Relaxed structures from a DFT study of NbF5 adsorbed on α-cristobalite SiO2(101) with 4.9 single silanols per nm²

They can include metastable forms and reference structures, such as a clean host or a free molecule. Learned potentials proposed many of the starting structures, and made any amorphous part.

A slab (F5H16NbO64Si32), relaxed in r2SCAN+rVV10 with the first 40 atoms held:
118
Lattice="12.8567 0 0 -2.0524 12.6918 0 0 0 29" pbc="T T F"
H 7.08 2.814 5
H 3.353 5.987 5
H -0.375 9.16 5
H 8.755 12.333 5
H 1.73 0.184 5.474
H 10.859 3.357 5.474
H 7.132 6.53 5.474
H 3.405 9.703 5.474
O 5.86 1.102 6.332
O 2.133 4.275 6.332
O 11.262 7.448 6.332
O 7.535 10.621 6.332
Si 6.589 2.542 6.355
Si 2.862 5.715 6.355
Si -0.866 8.888 6.355
Si 8.264 12.061 6.355
Si 2.254 0.294 6.843
O 9.267 0.518 6.773
Si 11.383 3.467 6.843
O 5.539 3.691 6.773
Si 7.656 6.64 6.843
O 1.812 6.864 6.773
Si 3.929 9.813 6.843
O 10.941 10.037 6.773
O 0 2.816 6.898
O 9.129 5.989 6.898
O 5.402 9.162 6.898
O 1.675 12.335 6.898
Si 5.232 0.017 7.345
O 2.383 1.84 7.29
Si 1.505 3.19 7.345
O 11.512 5.013 7.29
Si 10.634 6.363 7.345
O 7.785 8.186 7.29
Si 6.907 9.536 7.345
O 4.058 11.358 7.29
O 7.806 2.577 7.414
O 4.078 5.75 7.414
O 0.351 8.923 7.414
O 9.48 12.096 7.414
Si 9.109 1.72 7.848
Si 10.773 11.235 7.848
O 10.409 2.676 7.865
Si 5.379 4.894 7.857
O 6.682 5.848 7.862
Si 1.649 8.064 7.855
O 2.952 9.021 7.864
O -0.774 12.184 7.866
O 1.542 3.829 8.825
O 10.666 7.006 8.821
O 6.939 10.191 8.818
O 5.235 0.61 8.851
O 8.934 1.144 9.348
O 10.502 10.649 9.324
O 5.203 4.347 9.369
O 1.461 7.492 9.354
O 0.182 2.1 10.24
O 9.262 5.291 10.221
O 5.518 8.467 10.186
Si 4.614 0.385 10.323
Si 0.906 3.548 10.277
Si 10.018 6.723 10.265
Si 6.295 9.884 10.255
O 1.783 11.667 10.388
O -0.149 4.72 10.63
O 8.974 7.901 10.623
O 5.244 11.059 10.636
O 3.636 1.61 10.688
Si 11.062 10.792 10.835
Si 9.47 1.336 10.865
Si 5.703 4.541 10.901
Si 1.946 7.676 10.89
O -0.334 10.118 10.898
O 10.942 0.728 11.075
O 7.176 3.924 11.115
O 3.433 7.081 11.092
O -1.62 12.346 11.242
O 9.545 2.889 11.283
O 5.814 6.101 11.318
O 2.048 9.23 11.313
O 5.827 0.401 11.411
Si 12.496 1.054 11.361
O 2.072 3.599 11.395
Si 8.725 4.277 11.373
O 11.186 6.746 11.382
Si 4.968 7.474 11.353
O 7.45 9.912 11.38
Si 1.135 10.565 11.399
Si 5.108 12.251 11.707
O 8.449 0.499 11.806
Si 3.393 2.763 11.806
Si -0.363 5.869 11.755
O 0.924 6.844 11.828
Si 8.76 9.037 11.759
O 10.042 10.019 11.826
O 4.669 3.754 11.859
O -0.157 1.715 12.832
O 8.946 4.979 12.826
O 5.153 8.263 12.777
O 0.983 11.119 12.897
H 0.726 1.634 13.218
H 9.843 4.923 13.184
O -0.736 5.184 13.184
H 6.023 8.176 13.191
O 8.391 8.342 13.181
H 4.852 10.516 13.159
O 4.896 11.489 13.189
O 3.036 2.124 13.25
H -0.292 4.364 13.42
H 8.76 7.471 13.363
H 1.654 11.614 13.383
H 3.655 1.517 13.677
F 6.984 1.191 14.179
F 4.673 0.059 14.354
Nb 4.359 12.402 15.164
F 3.811 10.63 15.355
F 6.088 12.006 15.703
F 5.894 0.463 16.757

A slab (F5H16NbO64Si32), relaxed in r2SCAN+rVV10 with the first 40 atoms held:
118
Lattice="12.8567 0 0 -2.0524 12.6918 0 0 0 29" pbc="T T F"
H 7.08 2.814 5
H 3.353 5.987 5
H -0.375 9.16 5
H 8.755 12.333 5
H 1.73 0.184 5.474
H 10.859 3.357 5.474
H 7.132 6.53 5.474
H 3.405 9.703 5.474
O 5.86 1.102 6.332
O 2.133 4.275 6.332
O 11.262 7.448 6.332
O 7.535 10.621 6.332
Si 6.589 2.542 6.355
Si 2.862 5.715 6.355
Si -0.866 8.888 6.355
Si 8.264 12.061 6.355
Si 2.254 0.294 6.843
O 9.267 0.518 6.773
Si 11.383 3.467 6.843
O 5.539 3.691 6.773
Si 7.656 6.64 6.843
O 1.812 6.864 6.773
Si 3.929 9.813 6.843
O 10.941 10.037 6.773
O 0 2.816 6.898
O 9.129 5.989 6.898
O 5.402 9.162 6.898
O 1.675 12.335 6.898
Si 5.232 0.017 7.345
O 2.383 1.84 7.29
Si 1.505 3.19 7.345
O 11.512 5.013 7.29
Si 10.634 6.363 7.345
O 7.785 8.186 7.29
Si 6.907 9.536 7.345
O 4.058 11.358 7.29
O 7.806 2.577 7.414
O 4.078 5.75 7.414
O 0.351 8.923 7.414
O 9.48 12.096 7.414
Si 5.378 4.889 7.848
Si 9.107 1.72 7.852
O 10.407 2.678 7.862
O 6.676 5.852 7.864
Si 1.653 8.064 7.853
O 2.953 9.022 7.863
Si 10.777 11.237 7.854
O -0.775 12.189 7.864
O 5.249 0.654 8.825
O 1.516 3.835 8.825
O 10.66 7.019 8.817
O 6.89 10.2 8.817
O 5.195 4.287 9.335
O 10.557 10.662 9.349
O 8.935 1.148 9.351
O 1.506 7.47 9.351
O 9.171 5.393 10.231
Si 4.575 0.464 10.276
O 0.078 2.197 10.279
Si 0.856 3.617 10.279
Si 9.977 6.795 10.255
O 5.451 8.603 10.306
Si 6.239 10.026 10.276
O 1.692 11.768 10.287
O 3.582 1.704 10.573
O -0.153 4.837 10.609
O 8.965 8.016 10.569
O 5.242 11.231 10.644
Si 9.413 1.397 10.881
Si 5.677 4.525 10.861
Si 1.939 7.736 10.891
Si 11.058 10.87 10.877
O 7.146 3.93 11.134
O 5.799 6.115 11.147
O -0.33 10.245 11.076
O 10.873 0.771 11.151
O 9.548 2.973 11.212
O 3.413 7.142 11.221
O 2.06 9.311 11.19
O -1.672 12.436 11.243
Si 4.971 7.47 11.343
O 5.735 0.503 11.398
Si 12.423 1.131 11.398
O 2.02 3.658 11.403
Si 8.691 4.329 11.365
O 11.13 6.812 11.387
O 7.431 10.034 11.366
Si 1.201 10.665 11.373
Si 3.347 2.798 11.746
Si -0.394 5.967 11.749
Si 8.724 9.133 11.717
O 8.343 0.666 11.84
O 4.617 3.8 11.838
O 0.871 6.972 11.832
Si 5.013 12.365 11.797
O 10.018 10.088 11.851
O 8.91 5.003 12.83
O -0.197 1.766 12.875
O 5.372 8.039 12.866
O 1.398 11.285 12.857
H 6.342 8.17 13
O 8.245 8.389 13.097
H 0.707 1.724 13.213
O 3.005 2.062 13.155
H 9.803 4.946 13.194
O -0.749 5.28 13.179
O 4.685 11.736 13.238
H 3.5 1.27 13.389
H 8.673 7.566 13.36
H 2.064 10.85 13.405
H -0.232 4.522 13.467
H 5.271 11.157 13.737
F 3.094 9.195 13.994
F 3.524 6.615 14.213
Nb 4.386 8.127 14.881
F 5.483 9.677 14.927
F 5.89 7.123 15.345
F 3.637 8.227 16.555

A slab (F5H16NbO64Si32), relaxed in r2SCAN+rVV10 with the first 40 atoms held:
118
Lattice="12.8567 0 0 -2.0524 12.6918 0 0 0 29" pbc="T T F"
H 7.08 2.814 5
H 3.353 5.987 5
H -0.375 9.16 5
H 8.755 12.333 5
H 1.73 0.184 5.474
H 10.859 3.357 5.474
H 7.132 6.53 5.474
H 3.405 9.703 5.474
O 5.86 1.102 6.332
O 2.133 4.275 6.332
O 11.262 7.448 6.332
O 7.535 10.621 6.332
Si 6.589 2.542 6.355
Si 2.862 5.715 6.355
Si -0.866 8.888 6.355
Si 8.264 12.061 6.355
Si 2.254 0.294 6.843
O 9.267 0.518 6.773
Si 11.383 3.467 6.843
O 5.539 3.691 6.773
Si 7.656 6.64 6.843
O 1.812 6.864 6.773
Si 3.929 9.813 6.843
O 10.941 10.037 6.773
O 0 2.816 6.898
O 9.129 5.989 6.898
O 5.402 9.162 6.898
O 1.675 12.335 6.898
Si 5.232 0.017 7.345
O 2.383 1.84 7.29
Si 1.505 3.19 7.345
O 11.512 5.013 7.29
Si 10.634 6.363 7.345
O 7.785 8.186 7.29
Si 6.907 9.536 7.345
O 4.058 11.358 7.29
O 7.806 2.577 7.414
O 4.078 5.75 7.414
O 0.351 8.923 7.414
O 9.48 12.096 7.414
Si 5.378 4.889 7.848
Si 9.107 1.72 7.851
O 10.407 2.678 7.862
O 6.676 5.852 7.864
Si 1.653 8.063 7.853
O 2.953 9.022 7.863
Si 10.777 11.237 7.854
O -0.775 12.19 7.864
O 5.247 0.653 8.825
O 1.52 3.835 8.825
O 10.66 7.019 8.817
O 6.89 10.2 8.817
O 5.195 4.285 9.334
O 10.557 10.662 9.349
O 8.935 1.147 9.35
O 1.504 7.468 9.351
O 9.17 5.39 10.228
Si 4.575 0.461 10.277
O 0.08 2.193 10.272
Si 0.856 3.614 10.276
Si 9.976 6.793 10.254
O 5.451 8.602 10.305
Si 6.239 10.024 10.276
O 1.694 11.763 10.289
O 3.581 1.7 10.575
O -0.155 4.832 10.602
O 8.964 8.013 10.571
O 5.242 11.23 10.643
Si 9.413 1.396 10.88
Si 5.677 4.523 10.861
Si 1.937 7.731 10.891
Si 11.058 10.869 10.877
O 10.874 0.771 11.15
O 7.146 3.928 11.134
O 5.798 6.113 11.145
O -0.332 10.244 11.075
O 9.548 2.972 11.21
O 3.413 7.139 11.217
O 2.057 9.305 11.194
O -1.672 12.435 11.245
Si 4.97 7.468 11.342
O 5.736 0.501 11.398
Si 12.425 1.131 11.395
O 2.019 3.655 11.402
Si 8.691 4.328 11.363
O 11.13 6.808 11.386
O 7.431 10.032 11.366
Si 1.2 10.661 11.375
Si 3.346 2.796 11.747
Si -0.395 5.958 11.745
Si 8.723 9.13 11.717
O 8.344 0.664 11.839
O 4.616 3.797 11.836
O 0.871 6.962 11.831
Si 5.014 12.364 11.796
O 10.018 10.085 11.851
O 8.912 5.003 12.827
O -0.195 1.775 12.869
O 5.371 8.036 12.865
O 1.397 11.281 12.859
H 6.341 8.169 12.998
O 8.243 8.389 13.097
H 0.71 1.732 13.206
O 3.003 2.063 13.157
H 9.807 4.948 13.187
O -0.754 5.261 13.17
O 4.687 11.735 13.238
H 3.499 1.273 13.395
H -0.255 4.484 13.439
H 8.669 7.567 13.365
H 2.056 10.84 13.411
H 5.274 11.156 13.737
F 3.089 9.182 13.999
F 3.53 6.601 14.205
Nb 4.385 8.114 14.881
F 5.478 9.666 14.934
F 5.893 7.112 15.34
F 3.635 8.199 16.555

A slab (F5H16NbO64Si32), relaxed in r2SCAN+rVV10 with the first 40 atoms held:
118
Lattice="12.8567 0 0 -2.0524 12.6918 0 0 0 29" pbc="T T F"
H 7.08 2.814 5
H 3.353 5.987 5
H -0.375 9.16 5
H 8.755 12.333 5
H 1.73 0.184 5.474
H 10.859 3.357 5.474
H 7.132 6.53 5.474
H 3.405 9.703 5.474
O 5.86 1.102 6.332
O 2.133 4.275 6.332
O 11.262 7.448 6.332
O 7.535 10.621 6.332
Si 6.589 2.542 6.355
Si 2.862 5.715 6.355
Si -0.866 8.888 6.355
Si 8.264 12.061 6.355
Si 2.254 0.294 6.843
O 9.267 0.518 6.773
Si 11.383 3.467 6.843
O 5.539 3.691 6.773
Si 7.656 6.64 6.843
O 1.812 6.864 6.773
Si 3.929 9.813 6.843
O 10.941 10.037 6.773
O 0 2.816 6.898
O 9.129 5.989 6.898
O 5.402 9.162 6.898
O 1.675 12.335 6.898
Si 5.232 0.017 7.345
O 2.383 1.84 7.29
Si 1.505 3.19 7.345
O 11.512 5.013 7.29
Si 10.634 6.363 7.345
O 7.785 8.186 7.29
Si 6.907 9.536 7.345
O 4.058 11.358 7.29
O 7.806 2.577 7.414
O 4.078 5.75 7.414
O 0.351 8.923 7.414
O 9.48 12.096 7.414
Si 9.109 1.723 7.844
Si 5.373 4.89 7.849
Si 10.775 11.24 7.849
O 10.408 2.679 7.861
O 6.676 5.846 7.866
Si 1.649 8.061 7.854
O 2.954 9.017 7.866
O -0.771 12.186 7.863
O 5.298 0.642 8.834
O 1.558 3.854 8.81
O 10.668 6.998 8.827
O 6.895 10.125 8.853
O 8.949 1.147 9.344
O 5.153 4.297 9.336
O 1.464 7.457 9.341
O 10.516 10.705 9.346
O 0.129 2.159 10.186
Si 0.897 3.582 10.248
O 1.832 11.643 10.235
Si 4.641 0.374 10.279
O 9.138 5.449 10.285
Si 10.02 6.805 10.289
Si 6.35 9.967 10.36
O 5.537 8.569 10.502
O 3.605 1.567 10.606
O -0.147 4.755 10.597
O 9.084 8.068 10.624
O 5.402 11.236 10.7
Si 9.473 1.46 10.844
Si -1.766 10.914 10.845
Si 5.671 4.461 10.858
Si 1.922 7.656 10.882
O -0.307 10.259 10.921
O 7.148 3.841 11.022
O 10.913 0.798 11.124
O 9.611 3.034 11.139
O 3.421 7.09 11.11
O -1.605 12.472 11.239
Si 8.657 4.325 11.348
O 5.783 6.028 11.255
O 1.968 9.208 11.276
Si 1.206 10.619 11.329
O 5.788 0.403 11.431
Si 12.47 1.152 11.35
O 2.066 3.584 11.367
O 11.186 6.739 11.404
Si 4.958 7.398 11.44
O 7.552 10.021 11.426
Si 3.362 2.694 11.745
O 8.388 0.788 11.842
O 4.647 3.678 11.838
Si -0.367 5.855 11.768
O 0.919 6.834 11.841
Si 8.864 9.149 11.808
Si 5.145 12.401 11.775
O 10.113 10.171 11.883
F 4.087 9.831 12.537
O -0.164 1.867 12.799
O 1.32 11.361 12.768
O 8.693 4.867 12.869
O 5.18 7.777 13.055
H 0.735 1.823 13.155
O 2.997 1.966 13.154
O -0.668 5.126 13.182
H 9.5 5.261 13.214
O 8.669 8.355 13.197
H 3.3 1.057 13.269
H -0.474 4.184 13.252
O 5.095 11.839 13.35
H 1.712 10.872 13.509
H 5.649 7.1 13.556
H 8.098 8.784 13.846
H 5.562 12.4 13.981
F 6.567 9.729 14.255
Nb 4.667 9.758 14.333
F 2.805 10.068 14.65
F 4.563 8.303 15.472
F 4.907 10.99 15.714

A slab (F5H16NbO64Si32), relaxed in r2SCAN+rVV10 with the first 40 atoms held:
118
Lattice="12.8567 0 0 -2.0524 12.6918 0 0 0 29" pbc="T T F"
H 7.08 2.814 5
H 3.353 5.987 5
H -0.375 9.16 5
H 8.755 12.333 5
H 1.73 0.184 5.474
H 10.859 3.357 5.474
H 7.132 6.53 5.474
H 3.405 9.703 5.474
O 5.86 1.102 6.332
O 2.133 4.275 6.332
O 11.262 7.448 6.332
O 7.535 10.621 6.332
Si 6.589 2.542 6.355
Si 2.862 5.715 6.355
Si -0.866 8.888 6.355
Si 8.264 12.061 6.355
Si 2.254 0.294 6.843
O 9.267 0.518 6.773
Si 11.383 3.467 6.843
O 5.539 3.691 6.773
Si 7.656 6.64 6.843
O 1.812 6.864 6.773
Si 3.929 9.813 6.843
O 10.941 10.037 6.773
O 0 2.816 6.898
O 9.129 5.989 6.898
O 5.402 9.162 6.898
O 1.675 12.335 6.898
Si 5.232 0.017 7.345
O 2.383 1.84 7.29
Si 1.505 3.19 7.345
O 11.512 5.013 7.29
Si 10.634 6.363 7.345
O 7.785 8.186 7.29
Si 6.907 9.536 7.345
O 4.058 11.358 7.29
O 7.806 2.577 7.414
O 4.078 5.75 7.414
O 0.351 8.923 7.414
O 9.48 12.096 7.414
Si 5.371 4.891 7.845
Si 9.105 1.717 7.851
O 10.403 2.68 7.866
O 6.684 5.837 7.869
Si 1.652 8.065 7.851
O 2.954 9.02 7.863
Si 10.782 11.238 7.852
O -0.775 12.196 7.861
O 5.276 0.665 8.819
O 1.51 3.844 8.823
O 10.65 7.001 8.828
O 6.934 10.151 8.835
O 8.925 1.138 9.35
O 5.113 4.307 9.328
O 1.474 7.481 9.346
O 10.612 10.662 9.349
O 0.123 2.133 10.228
O 1.837 11.63 10.212
Si 4.634 0.374 10.266
Si 0.892 3.555 10.282
O 9.251 5.335 10.269
Si 10.032 6.767 10.295
O 5.569 8.457 10.311
Si 6.321 9.891 10.305
O 3.585 1.545 10.625
O 5.282 11.081 10.646
O -0.144 4.724 10.704
O 9.013 7.946 10.684
Si 5.653 4.454 10.841
Si 9.432 1.301 10.88
O 7.135 3.796 10.912
Si 2.007 7.668 10.867
Si -1.723 10.859 10.873
O 10.912 0.714 11.09
O 3.476 7.034 11.059
O -0.247 10.242 11.075
Si 8.644 4.202 11.223
O 9.533 2.88 11.268
O 5.84 5.996 11.272
O 2.132 9.226 11.263
O -1.604 12.423 11.26
O 5.803 0.405 11.382
Si 12.455 1.096 11.367
O 2.081 3.572 11.375
O 11.22 6.764 11.387
Si 5.016 7.386 11.401
O 7.502 9.956 11.404
Si 1.297 10.605 11.353
O 8.397 0.517 11.835
Si 3.37 2.68 11.761
O 4.667 3.65 11.831
Si -0.317 5.914 11.786
O 0.962 6.891 11.826
Si 8.816 9.104 11.82
O 10.108 10.078 11.836
Si 5.058 12.228 11.769
F 8.702 4.866 12.692
O -0.233 1.793 12.825
O 1.498 11.3 12.812
O 5.189 8.002 12.889
H 0.653 1.777 13.21
O 3.001 1.992 13.185
H 2.386 11.233 13.189
O 4.688 11.559 13.203
O -0.597 5.343 13.287
O 8.508 8.49 13.27
H 3.39 1.135 13.386
H -0.68 4.393 13.432
H 5.937 7.69 13.414
H 5.192 10.793 13.494
H 9.105 7.852 13.699
H 10.801 6.154 14.112
O 9.935 6.397 14.502
F 7.292 6.178 14.604
F 7.61 3.555 14.663
F 10.163 3.842 14.767
Nb 8.718 5.024 15.03
F 8.682 5.133 16.861
